Relaxed point defects in Nd4CS2 (Cmmm)

Each is one defect in a periodic cell, named by the atoms that it adds and removes. Nearby atoms may have rearranged, and its site needn't be the most stable one. Unless it was free, the lattice is the bulk crystal's, which may come from another functional.

One S vacancy (C8Nd32S15, net moment 5 μB), relaxed in r2SCAN+rVV10:
55
Lattice="8.15 0 7.822 0 -11.2574 -7.822 16.3 -22.5148 -15.6441" pbc="T T T"
Nd 20.377 -31.169 -17.603
C 16.301 -28.137 -17.598
Nd 16.298 -25.54 -17.605
S 22.407 -30.961 -15.644
Nd 18.062 -28.132 -15.644
S 14.262 -25.329 -15.644
Nd 10.463 -22.526 -15.644
Nd 16.298 -25.54 -13.683
C 12.224 -22.522 -13.69
Nd 12.227 -19.911 -13.685
Nd 22.688 -28.145 -11.739
S 18.337 -25.329 -11.733
Nd 13.987 -22.513 -11.727
Nd 18.609 -22.509 -11.74
S 10.187 -19.7 -11.717
S 14.262 -19.7 -11.733
Nd 6.388 -16.887 -11.727
Nd 9.916 -16.892 -11.726
Nd 20.377 -25.119 -9.783
C 20.374 -22.522 -9.776
Nd 12.224 -19.907 -9.766
Nd 16.298 -19.489 -9.781
C 8.152 -16.886 -9.778
Nd 8.154 -14.288 -9.774
Nd 22.139 -22.512 -7.822
S 14.268 -19.697 -7.822
S 18.337 -19.7 -7.822
Nd 9.905 -16.953 -7.822
Nd 14.536 -16.889 -7.822
S 6.112 -14.072 -7.822
S 10.196 -14.119 -7.822
Nd 16.298 -19.489 -5.863
C 16.301 -16.879 -5.868
Nd 8.154 -14.288 -5.87
Nd 12.227 -13.861 -5.861
C 4.073 -11.257 -5.866
Nd 4.074 -8.65 -5.878
S 10.187 -14.072 -3.911
S 14.262 -14.072 -3.905
Nd 5.837 -11.256 -3.917
Nd 10.459 -11.252 -3.904
S 2.037 -8.443 -3.927
S 6.112 -8.443 -3.911
Nd 12.221 -13.856 -1.952
C 12.223 -11.257 -1.956
Nd 8.151 -8.236 -1.944
Nd 13.989 -11.252 0
Nd 10.47 -11.191 0
Nd 6.386 -5.635 0
S 2.029 -2.767 0
Nd 8.151 -8.236 1.944
C 8.152 -5.629 1.956
Nd 4.071 -2.598 1.952
Nd 9.916 -5.634 3.904
S 6.112 -2.814 3.905
